Relaxed surfaces of CoNi3Ge4 (P21/m)

Miller indices refer to the conventional cell with roughly a = 5.3 Å, b = 3.4 Å, c = 11.7 Å, beta = 90.2°. A slab's termination, or an adsorbate's site, needn't be the most stable one. Unless it was free, the lattice is the bulk crystal's, which may come from another functional.

A (012) slab (6 Co, 24 Ge and 18 Ni atoms), relaxed in r2SCAN:
48
Lattice="5.2955 0 0 -0.0198 13.5415 0 0 0 21.8809" pbc="T T F"
Ge 0.938 9.202 7.099
Ge 0.93 2.416 7.233
Ge 1.658 5.815 7.151
Ge 1.679 12.59 7.169
Co 0.053 0.415 7.984
Ni 2.651 3.813 7.954
Ni 0.019 7.215 7.98
Ni 2.61 10.57 7.985
Co 0.09 4.426 8.137
Ni 2.599 1.029 8.189
Ni 2.571 7.82 8.17
Ni 0.075 11.19 8.186
Ge 4.282 2.444 8.925
Ge 3.686 5.809 8.851
Ge 4.269 9.218 8.907
Ge 3.692 12.593 8.899
Ge 1.002 0.862 10.024
Ge 1.561 4.212 9.974
Ge 1.038 7.649 10.011
Ge 1.594 11.01 10.029
Ni 2.658 2.274 10.839
Ni 5.263 5.665 10.784
Co 5.27 12.429 10.807
Ni 2.665 9.059 10.86
Ni 2.611 6.182 11.021
Ni 2.617 12.967 11.042
Co 0.006 2.812 11.073
Ni 0.012 9.577 11.097
Ge 4.293 0.838 11.857
Ge 3.681 4.231 11.852
Ge 4.238 7.592 11.87
Ge 3.715 11.029 11.907
Ge 1.583 2.648 12.982
Ge 1.007 6.023 12.974
Ge 1.59 9.432 13.03
Ge 0.994 12.797 12.956
Ni 2.697 0.671 13.692
Ni 5.201 4.051 13.695
Ni 2.704 7.421 13.711
Co 5.186 10.815 13.743
Co 5.243 1.285 13.897
Ni 2.666 4.671 13.896
Ni 5.257 8.026 13.901
Ni 2.625 11.428 13.927
Ge 4.346 12.825 14.648
Ge 3.597 2.651 14.712
Ge 3.618 9.426 14.729
Ge 4.338 6.04 14.782

A (012) slab with H added as an adsorbate (6 Co, 24 Ge, 1 H and 18 Ni atoms), relaxed in r2SCAN with the first 28 atoms held:
49
Lattice="5.2955 0 0 -0.0198 13.5415 0 0 0 21.8809" pbc="T T F"
Ge 0.938 9.202 5.849
Ge 1.658 5.815 5.901
Ge 1.679 12.59 5.919
Ge 0.93 2.416 5.983
Co 0.053 0.415 6.734
Ni 2.651 3.813 6.704
Ni 0.019 7.215 6.73
Ni 2.61 10.57 6.735
Ni 2.599 1.029 6.939
Co 0.09 4.426 6.887
Ni 2.571 7.82 6.92
Ni 0.075 11.19 6.936
Ge 3.686 5.809 7.601
Ge 3.692 12.593 7.649
Ge 4.282 2.444 7.675
Ge 4.269 9.218 7.657
Ge 1.561 4.212 8.724
Ge 1.002 0.862 8.774
Ge 1.038 7.649 8.761
Ge 1.594 11.01 8.779
Ni 5.263 5.665 9.534
Ni 2.658 2.274 9.589
Ni 2.665 9.059 9.61
Co 5.27 12.429 9.557
Co 0.006 2.812 9.823
Ni 2.611 6.182 9.771
Ni 0.012 9.577 9.847
Ni 2.617 12.967 9.792
Ge 4.286 0.841 10.61
Ge 3.683 4.233 10.606
Ge 4.237 7.594 10.627
Ge 3.719 11.036 10.708
Ge 1.581 2.641 11.729
Ge 1.02 6.003 11.718
Ge 1.6 9.391 11.741
Ge 0.994 12.801 11.674
Ni 2.684 0.673 12.447
Ni 5.2 4.033 12.451
Ni 2.719 7.404 12.486
Co 5.277 10.824 12.647
Co 5.237 1.266 12.659
Ni 2.671 4.655 12.662
Ni -0.007 7.991 12.659
Ni 2.587 11.371 12.789
Ge 4.309 12.825 13.405
Ge 3.596 2.638 13.479
Ge 3.66 9.379 13.487
Ge 4.353 6.014 13.551
H 1.182 11.122 13.676

A (012) slab with H added as an adsorbate (6 Co, 24 Ge, 1 H and 18 Ni atoms), relaxed in r2SCAN with the first 28 atoms held:
49
Lattice="5.2955 0 0 -0.0198 13.5415 0 0 0 21.8809" pbc="T T F"
Ge 0.938 9.202 5.849
Ge 1.658 5.815 5.901
Ge 1.679 12.59 5.919
Ge 0.93 2.416 5.983
Co 0.053 0.415 6.734
Ni 2.651 3.813 6.704
Ni 0.019 7.215 6.73
Ni 2.61 10.57 6.735
Ni 2.599 1.029 6.939
Co 0.09 4.426 6.887
Ni 2.571 7.82 6.92
Ni 0.075 11.19 6.936
Ge 3.686 5.809 7.601
Ge 3.692 12.593 7.649
Ge 4.282 2.444 7.675
Ge 4.269 9.218 7.657
Ge 1.561 4.212 8.724
Ge 1.002 0.862 8.774
Ge 1.038 7.649 8.761
Ge 1.594 11.01 8.779
Ni 5.263 5.665 9.534
Ni 2.658 2.274 9.589
Ni 2.665 9.059 9.61
Co 5.27 12.429 9.557
Co 0.006 2.812 9.823
Ni 2.611 6.182 9.771
Ni 0.012 9.577 9.847
Ni 2.617 12.967 9.792
Ge 4.294 0.84 10.614
Ge 3.684 4.232 10.603
Ge 4.242 7.594 10.607
Ge 3.718 11.028 10.638
Ge 1.576 2.639 11.735
Ge 0.994 6.025 11.72
Ge 0.976 12.797 11.706
Ge 1.596 9.43 11.813
Ni 2.693 0.659 12.444
Ni 2.696 7.418 12.427
Ni 5.197 4.051 12.456
Co 5.167 10.815 12.498
Ni 2.657 4.668 12.645
Ni 2.618 11.429 12.634
Co 5.237 1.273 12.662
Ni 5.241 8.024 12.655
Ge 4.334 12.795 13.4
Ge 3.588 2.645 13.458
Ge 4.314 6.061 13.514
Ge 3.623 9.415 13.56
H 3.122 9.385 15.016
